Relaxed structures: amorphous Al65Zr27Hf8 oxynitride with 45% N

A learned potential made each cell by melting and quenching, and DFT then relaxed it at 0 K.

A cell of the glass, with its volume free (Al27Hf3N25O31Zr11), relaxed in r2SCAN+rVV10:
97
Lattice="10.6223 0 0 0 10.6223 0 0 0 10.6223" pbc="T T T"
N 1.745 4.661 0.036
O 1.315 9.809 0.029
Al 5.281 7.603 0.059
O 4.249 5.895 0.195
Al 2.148 8.166 0.254
O 9.414 9.572 0.565
Zr 3.536 3.654 0.706
N 9.248 5.611 0.785
Al 5.673 1.001 1.087
N 10.6 2.391 1.156
N 5.608 2.857 1.241
Zr 8.896 3.493 1.21
Al 7.756 9.205 1.223
Zr 0.734 5.862 1.435
Zr 0.058 0.298 1.465
O 4.141 0.286 1.486
O 7.007 0.136 1.842
Al 3.805 6.461 1.847
N 2.246 7.386 1.917
O 5.219 7.474 1.915
Al 8.544 6.363 2.353
N 2.784 2.589 2.645
O 3.841 4.928 2.554
Al 0.957 2.988 2.676
Al 6.425 3.585 2.717
N 7.769 8.06 2.744
O 7.925 2.557 2.782
Al 3.183 0.788 2.93
N 1.552 10.434 2.854
N 7.163 5.311 3.04
N 0.485 4.699 3.052
O 10.124 7.079 3.155
N 9.446 10.511 3.192
Al 7.921 0.856 3.257
Al 6.215 7.053 3.328
Al 9.322 8.682 3.583
Zr 1.875 8.485 3.673
Al 3.763 3.702 3.784
O 0.334 2.093 4.07
O 4.371 0.753 4.293
N 5.517 3.342 4.287
Al 0.275 0.337 4.511
O 3.529 8.889 4.462
Al 0.208 5.834 4.577
O 0.009 8.996 4.849
O 7.218 0.791 4.934
Al 6.37 4.937 4.87
N 5.309 6.455 4.894
O 1.762 6.714 4.878
Al 5.621 1.722 5.145
O 2.982 4.126 5.306
Zr 1.391 2.957 5.649
N 1.833 0.566 5.673
O 0.089 4.43 5.718
O 9.788 6.681 5.92
O 7.506 4.447 6.045
Zr 3.469 6.524 5.969
Hf 3.621 10.35 6.043
O 9.904 0.638 6.104
Al 8.252 0.123 6.295
Al 10.022 8.354 6.472
O 8.288 8.97 6.58
N 5.003 1.38 6.84
O 3.526 8.395 6.868
Zr 9.128 4.824 7.016
Hf 0.891 0.359 7.565
N 1.674 2.699 7.667
O 7.703 0.78 7.881
O 9.536 3.047 7.865
N 3.025 5.865 7.944
N 0.307 9.112 7.858
O 5.766 9.43 7.957
N 3.039 0.186 8.187
Al 5.965 0.513 8.153
Hf 3.594 2.34 8.2
O 8.172 5.964 8.428
Zr 7.289 7.937 8.398
Al 4.337 8.38 8.399
O 0.027 5.146 8.709
Al 8.798 1.827 8.822
N 5.544 6.974 8.819
Al 4.487 5.511 9.015
Al 1.606 5.9 9.103
N 4.823 3.732 9.231
O 10.385 1.091 9.262
O 9.012 7.961 9.383
Zr 0.758 3.068 9.487
Al 9.517 6.265 9.661
Al 10.492 8.87 9.655
O 5.575 1.051 9.837
Al 6.198 2.945 10.104
N 0.773 7.245 10.111
Zr 3.154 0.087 10.206
N 2.648 2.131 10.159
N 8.003 2.74 10.185
N 3.767 8.62 10.151
O 6.769 8.591 10.527

A cell of the glass, with its volume free (Al27Hf4N27O32Zr12), relaxed in r2SCAN+rVV10:
102
Lattice="10.7515 0 0 0 10.7515 0 0 0 10.7515" pbc="T T T"
Al 3.042 7.14 0.163
O 5.309 0.143 0.321
Al 10.343 4.976 0.319
O 3.545 2.378 0.411
Zr 0.733 9.661 0.351
O 9.443 9.566 0.599
N 9.33 3.359 0.896
O 1.158 4.171 0.976
O 6.211 8.535 1.077
N 2.778 9.783 1.25
Zr 9.183 1.368 1.372
Zr 8.264 7.875 1.424
Al 6.063 5.341 1.536
N 9.481 6.169 1.556
N 0.521 0.772 1.69
Zr 2.692 1.151 1.724
O 3.307 7.047 1.929
O 7.074 4.034 2.039
O 4.577 4.492 1.96
N 7.299 1.195 2.342
Zr 6.043 10.215 2.281
Zr 5.743 2.559 2.642
Al 1.142 3.632 2.71
Hf 8.846 4.567 2.717
O 6.782 6.519 2.671
Al 3.402 5.494 2.786
N 4.536 0.849 2.863
O 0.392 8.96 2.884
O 7.987 9.178 2.99
Hf 2.853 8.779 3.135
N 2.332 2.43 3.345
O 10.313 3.251 3.422
Al 0.471 10.722 3.351
N 1.809 5.115 3.495
N 4.827 8.838 3.701
Al 5.625 7.162 3.804
O 2.158 10.562 4.013
O 9.737 0.575 4.183
O 4.437 5.867 4.228
Al 0.05 7.967 4.319
Al 8.459 9.99 4.497
Hf 3.537 1.493 4.553
O 10.173 6.338 4.566
N 5.278 2.915 4.659
N 8.251 4.104 4.799
N 1.833 7.722 4.885
Zr 1.457 5.601 5.3
Zr 9.704 2.501 5.364
Al 4.601 4.508 5.376
O 6.241 7.457 5.413
O 9.703 8.95 5.35
Al 5.546 9.129 5.446
N 6.933 10.276 5.434
Al 6.83 3.329 5.735
Al 9.24 5.367 5.699
O 2.995 4.326 6.131
O 7.898 2.02 6.364
N 10.649 4.342 6.35
Al 2.365 8.571 6.412
N 3.177 1.322 6.615
N 5.864 4.643 6.707
Al 6.474 6.351 6.712
N 4.154 9.137 6.747
O 8.218 6.231 6.81
Al 7.307 0.381 6.994
O 10.56 1.489 6.991
O 1.099 9.701 6.954
Al 10.091 9.201 7.101
Al 3.113 3.017 7.318
Al 4.299 0.086 7.559
O 2.514 7.274 7.725
N 8.804 10.32 7.935
Zr 1.611 0.67 7.955
N 5.907 0.685 8.104
Al 0.098 3.864 8.1
N 10.344 7.634 8.054
Al 4.221 7.826 8.136
N 5.855 7.001 8.303
O 1.601 2.914 8.351
Al 9.611 1.147 8.603
Zr 8.647 6.848 8.711
O 9.533 2.916 8.835
N 4.132 3.263 8.756
Al 1.087 6.975 8.88
Zr 5.404 4.86 9.033
N 3.206 0.067 9.104
O 0.713 5.16 9.297
O 0.267 0.274 9.498
Hf 5.286 1.777 9.699
O 8.96 5.199 9.759
Al 8.488 9.911 9.772
N 6.561 3.34 9.903
N 3.57 5.623 10.012
N 7.837 8.231 9.969
O 4.288 8.285 9.962
Al 8.346 3.504 10.066
Zr 2.569 3.93 10.114
O 8.504 0.936 10.184
Al 6.078 7.723 10.17
N 1.425 7.828 10.442
Al 3.903 9.955 10.537
O 6.216 6.046 10.738

A cell of the glass, with its volume free (Al27Hf3N25O31Zr11), relaxed in r2SCAN+rVV10:
97
Lattice="10.5967 0 0 0 10.5967 0 0 0 10.5967" pbc="T T T"
Zr 6.913 2.664 0.062
Al 9.857 1.828 0.511
O 8.785 6.875 0.473
N 3.124 0.149 0.563
O 4.351 4.652 0.593
O 0.674 8.797 0.564
Zr 1.377 4.504 0.804
O 5.863 6.975 0.957
O 8.428 9.521 1.147
Al 8.905 5.273 1.206
Al 9.682 8.17 1.205
Al 4.814 0.488 1.288
Al 4.195 6.3 1.344
N 2.45 6.767 1.377
Al 1.534 10.215 1.353
O 0.012 0.579 1.58
N 5.714 2.06 1.777
O 8.692 2.295 1.83
N 10.4 4.644 2.061
O 2.47 3.463 2.211
Zr 4.558 3.68 2.503
Zr 8.8 0.286 2.621
O 7.76 5.285 2.602
Al 6.501 6.532 2.685
N 10.263 7.45 2.776
Al 1.525 7.652 2.765
O 4.94 10.255 2.93
N 4.78 5.81 3.042
N 1.876 9.524 3.068
Zr 8.037 3.439 3.488
N 7.328 7.935 3.492
Al 2.06 2.691 3.775
O 3.752 2.23 3.886
Hf 0.118 5.438 3.949
Al 3.478 9.62 3.897
Al 5.995 8.974 3.993
O 7.796 1.375 4.144
N 6.114 3.574 4.093
Al 9.067 7.98 4.104
O 0.895 1.391 4.25
N 9.504 9.871 4.205
Zr 5.574 1.459 4.369
N 1.92 6.773 4.357
Al 0.719 10.208 4.37
Al 3.794 6.551 4.472
N 4.44 8.268 4.674
N 1.419 4.063 4.779
N 9.271 4.04 4.998
O 9.884 6.877 5.325
N 6.225 10.253 5.315
O 3.518 10.588 5.411
Al 5.593 4.236 5.712
Al 0.99 7.485 5.821
Zr 0.167 2.659 5.912
O 1.013 9.316 5.937
Hf 8.194 10.487 5.885
N 4.222 5.46 5.986
Al 4.851 9.403 6.25
O 5.377 2.515 6.276
O 6.706 5.455 6.529
O 8.347 8.685 6.518
Zr 2.349 4.771 6.632
N 2.118 2.403 6.699
Al 3.013 0.884 6.833
Zr 8.626 4.795 6.845
N 9.923 0.89 7.025
Al 5.243 6.449 7.21
N 1.421 6.478 7.222
O 5.078 8.167 7.453
Al 0.497 10.085 7.525
O 7.234 0.702 7.593
N 0.113 4.041 7.606
O 4.546 0.31 7.656
O 8.08 3.155 7.689
Al 5.763 1.679 7.781
Al 8.879 8.157 8.079
O 2.043 0.153 8.209
Al 8.653 1.572 8.213
O 9.052 6.361 8.219
Al 0.242 5.796 8.392
O 10.374 8.879 8.503
Hf 1.478 2.75 8.679
N 2.759 4.211 8.85
O 5.395 5.735 8.852
N 5.478 2.697 9.249
O 7.619 8.503 9.287
Al 4.48 4.246 9.436
Zr 3.778 9.887 9.439
O 2.959 8.18 9.49
N 8.436 1.153 10.01
O 0.685 6.088 10.048
Zr 7.043 6.446 9.971
Al 7.53 10.018 10.231
N 0.526 2.874 10.46
Al 1.701 7.489 10.459
O 5.768 10.3 10.537
N 7.665 4.575 10.576

A cell of the glass, with its volume free (Al27Hf3N25O31Zr11), relaxed in r2SCAN+rVV10:
97
Lattice="10.4424 0 0 0 10.4424 0 0 0 10.4424" pbc="T T T"
N 0.941 4.285 0.016
N 4.201 7.709 0.103
Al 2.645 5.03 0.223
N 8.904 1.983 0.333
O 5.021 10.244 0.44
Al 0.169 2.711 0.528
Zr 6.208 8.665 0.502
Hf 0.076 7.35 0.607
Al 6.091 5.58 0.881
O 3.374 2.272 1.004
O 5.896 2.469 1.012
N 7.647 4.609 1.162
N 4.346 4.878 1.193
N 1.898 6.522 1.343
O 2.089 10.003 1.28
Al 7.6 2.769 1.382
O 9.946 9.158 1.473
Al 2.213 1.261 1.827
Al 4.588 3.212 1.941
O 6 7.074 1.888
Hf 3.89 6.789 2.02
O 0.674 2.071 2.109
O 7.428 9.619 2.172
N 9.625 6.695 2.371
Al 8.421 5.279 2.744
O 3.831 8.629 2.852
Al 2.296 9.499 2.97
O 7.438 2.285 3.118
O 9.767 4.143 3.088
Zr 0.918 5.66 3.121
Al 7.188 0.514 3.347
Zr 9.277 8.78 3.412
N 2.652 0.76 3.533
Al 0.27 2.769 3.708
N 4.697 3.086 3.815
O 3.402 5.978 3.879
O 0.776 9.372 3.868
N 7.132 5.196 4.051
N 1.612 3.905 4.237
Al 4.903 8.963 4.189
N 5.6 0.198 4.26
Al 6.573 3.475 4.358
Al 3.421 4.268 4.421
Al 4.119 1.353 4.466
N 8.426 10.332 4.649
O 1.02 6.782 4.762
O 8.832 7.355 4.872
O 6.279 8.184 5.018
Al 1.537 0.447 5.075
O 0.103 1.612 5.052
Al 7.185 6.639 5.134
O 3.566 8.709 5.338
Al 6.908 9.831 5.609
Al 10.104 6.588 5.913
Al 1.21 4.235 6.037
N 3.08 1.099 6.095
N 6.965 3.115 6.126
O 3.216 4.564 6.146
O 9.789 4.757 6.093
Zr 2.955 6.858 6.094
Al 9.485 0.334 6.226
O 4.763 6.481 6.706
N 0.782 10.104 6.656
O 5.847 0.343 6.836
Al 8.119 4.382 6.765
O 7.604 6.165 6.853
O 1.248 5.887 7.035
Zr 3.897 9.932 7.042
O 8.037 9.532 7.064
Al 6.002 2.16 7.288
O 9.91 7.677 7.282
N 1.466 3.296 7.632
Al 3.254 3.916 7.787
Al 0.9 8.618 7.762
O 9.506 1.222 7.917
N 2.788 8.149 7.874
Zr 1.424 1.282 7.965
O 4.584 2.848 8.157
Hf 8.061 7.599 8.299
Al 6.927 10.18 8.337
N 5.894 8.673 8.533
N 8.676 4.006 8.561
Zr 0.231 4.845 8.63
Zr 4.826 6.921 8.671
N 3.257 0.414 8.85
N 6.735 1.492 8.89
Al 8.425 2.226 8.968
O 3.275 5.202 9.009
N 9.428 6.473 9.573
N 0.68 8.945 9.566
N 6.656 6.311 9.656
O 8.05 9.35 9.707
Zr 4.815 1.534 9.933
Al 8.131 5.188 9.914
O 0.892 1.376 10
Zr 2.842 9.16 9.969
Zr 9.798 10.356 10.38

A cell of the glass, with its volume free (Al27Hf3N25O31Zr11), relaxed in r2SCAN+rVV10:
97
Lattice="10.3994 0 0 0 10.3994 0 0 0 10.3994" pbc="T T T"
Zr 0.477 0.227 0.088
Zr 3.822 0.698 0.434
N 2.367 9.552 0.579
O 4.916 5.256 0.701
Zr 6.969 5.055 0.837
O 2.808 6.773 0.899
N 3.85 2.684 1.116
Zr 7.761 0.152 1.182
Al 4.766 7.016 1.219
Zr 9.958 3.031 1.289
O 9.747 9.503 1.435
N 5.683 0.625 1.529
O 6.802 3.249 1.581
O 1.649 4.274 1.779
N 0.229 6.448 1.799
N 0.973 1.589 1.912
O 6.638 6.709 1.931
Al 5.407 2.374 2.144
Al 2.41 2.745 2.304
O 8.825 4.522 2.264
Al 2.829 9.025 2.312
Al 10.317 8.128 2.426
O 8.711 1.575 2.592
N 4.444 8.126 2.695
Hf 2.09 6.111 2.783
O 7.155 9.317 2.757
O 3.487 0.203 2.89
Al 5.39 9.794 2.983
Al 7.354 7.657 3.247
N 1.568 8.222 3.319
Al 10.287 1.082 3.361
Al 9.642 5.705 3.473
O 4.008 5.481 3.714
N 9.113 7.523 3.718
Zr 7.908 3.155 3.8
N 5.735 2.811 3.928
N 2.992 2.673 4.107
O 0.885 5.287 4.2
Al 4.621 7.104 4.304
N 10.126 2.536 4.545
O 10.243 10.189 4.536
Al 3.478 0.875 4.563
Al 4.428 3.975 4.709
N 8.505 4.843 4.829
N 6.413 7.354 4.833
N 5.43 10.215 4.863
Al 1.95 8.622 5.086
Al 9.611 8.607 5.126
Al 5.999 1.526 5.257
Zr 1.448 3.509 5.275
O 7.705 1.766 5.418
N 3.428 7.572 5.631
Al 7.204 5.894 5.693
Al 6.658 8.967 5.811
N 2.713 10.182 5.777
O 5.819 4.789 6.015
Zr 9.579 1.397 6.205
O 3.321 4.476 6.207
N 0.62 7.901 6.208
O 8.374 9.315 6.186
O 4.873 2.053 6.493
Al 9.369 4.721 6.539
Al 4.075 9.092 6.582
N 1.248 1.996 6.762
N 0.802 4.845 6.946
Zr 2.231 6.423 7.034
N 8.391 6.23 7.094
Al 4.665 4.759 7.333
N 9.298 3.038 7.521
N 5.794 8.89 7.468
Hf 1.905 0.274 7.693
O 4.273 6.324 8.001
Zr 10.052 7.984 8.041
Al 5.351 2.11 8.134
O 3.166 9.108 8.176
O 7.013 1.499 8.345
Hf 0.971 3.306 8.348
N 0.142 9.987 8.448
Al 5.478 7.456 8.682
Al 6.37 10.187 8.682
O 4.873 3.665 8.751
Al 8.115 5.804 8.787
N 1.485 7.238 8.857
Al 8.338 2.557 8.992
O 4.806 0.708 9.063
O 2.015 1.478 9.408
O 2.415 4.498 9.362
O 7.772 4.184 9.528
O 6.679 6.47 9.482
O 9.46 6.605 9.582
Al 2.849 8.189 9.767
O 7.394 9.581 9.91
O 10.355 4.03 10.002
O 4.65 8.058 10.132
Al 3.87 4.082 10.262
N 9.171 1.593 10.365
Zr 0.894 5.857 10.372

A cell of the glass, with its volume free (Al27Hf4N27O32Zr12), relaxed in r2SCAN+rVV10:
102
Lattice="10.6906 0 0 0 10.6906 0 0 0 10.6906" pbc="T T T"
O 3.258 9.797 0.017
N 0.951 0.293 0.384
O 4.908 1.75 0.414
Al 0.044 6.693 0.365
Zr 7.42 7.887 0.457
N 1.47 5.634 0.696
N 6.36 6.133 0.744
O 5.83 9.142 0.681
Al 7.844 4.994 0.841
O 7.378 0.779 1.017
Al 4.496 3.411 1.134
N 9.079 6.339 1.067
Al 1.496 3.871 1.206
O 8.864 9.198 1.341
Al 9.265 2.354 1.547
O 3.606 6.894 1.508
N 0.691 8.114 1.504
Hf 1.93 9.817 1.767
O 2.904 3.037 1.878
Zr 5.27 0.392 2.006
O 0.044 3.361 2.06
N 8.158 3.741 2.178
Al 1.962 6.684 2.258
Al 8.247 10.558 2.317
N 5.166 4.409 2.63
Hf 5.328 6.477 2.574
N 9.517 1.027 2.728
N 3.727 10.059 2.742
O 7.204 7.482 2.868
Zr 9.399 7.473 2.88
Al 9.685 4.259 3.222
O 6.777 10.278 3.236
O 2.118 5.111 3.296
N 5.202 1.942 3.392
O 1.276 10.332 3.645
Hf 6.754 3.43 3.68
Zr 3.549 3.526 3.905
O 2.056 7.584 3.895
N 10.031 5.899 3.954
Zr 0.2 1.32 4.143
N 4.831 7.795 4.167
O 8.827 8.927 4.264
Zr 6.522 8.823 4.613
Zr 3.064 9.381 4.553
O 1.817 2.586 4.778
N 9.594 3.261 4.841
O 6.817 5.03 4.838
Al 2.169 6.049 4.788
Al 5.473 1.255 5.132
O 7.12 1.947 5.297
N 3.81 5.359 5.389
N 5.144 10.183 5.627
Al 4.375 7.067 5.8
Al 9.345 9.513 5.811
N 9.917 0.56 5.866
N 4.373 2.59 5.851
Zr 9.956 5.057 5.874
Al 8.746 2.047 5.968
O 1.139 5.926 6.188
N 2.377 0.01 6.29
Al 6.866 5.697 6.443
O 5.969 7.308 6.583
N 3.204 8.192 6.649
Zr 2.587 2.023 6.655
Al 4.37 4.215 6.743
O 7.814 9.112 6.749
N 8.566 6.078 6.896
N 10.608 8.716 6.918
Al 3.953 9.888 7.067
Al 0.646 10.529 7.104
O 8.661 2.779 7.628
N 5.974 4.57 7.645
N 2.804 3.979 7.734
Al 1.645 8.13 7.684
Al 1.608 5.299 7.783
Al 6.372 8.721 7.787
O 0.693 1.486 7.924
O 0.013 4.569 8.013
Zr 9.002 7.671 7.987
Al 7.167 3.357 8.427
N 5.11 9.875 8.594
O 1.403 9.695 8.702
O 1.889 6.701 8.786
N 3.338 1.479 8.869
O 6.63 1.729 9.027
Zr 10.464 2.84 8.952
N 7.114 7.603 9.093
Al 5.018 1.007 9.384
Al 3.023 3.249 9.384
O 8.822 10.357 9.428
Hf 5.755 5.721 9.522
Al 2.245 0.23 9.736
O 4.302 7.184 9.668
O 10.175 7.652 9.652
O 7.451 4.357 9.876
Al 7.911 1.013 10.07
Al 4.611 8.868 10.119
O 1.388 3.18 10.199
N 4.098 4.486 10.314
O 9.18 2.248 10.451
Al 3.051 6.147 10.511
Zr 10.333 9.585 10.492
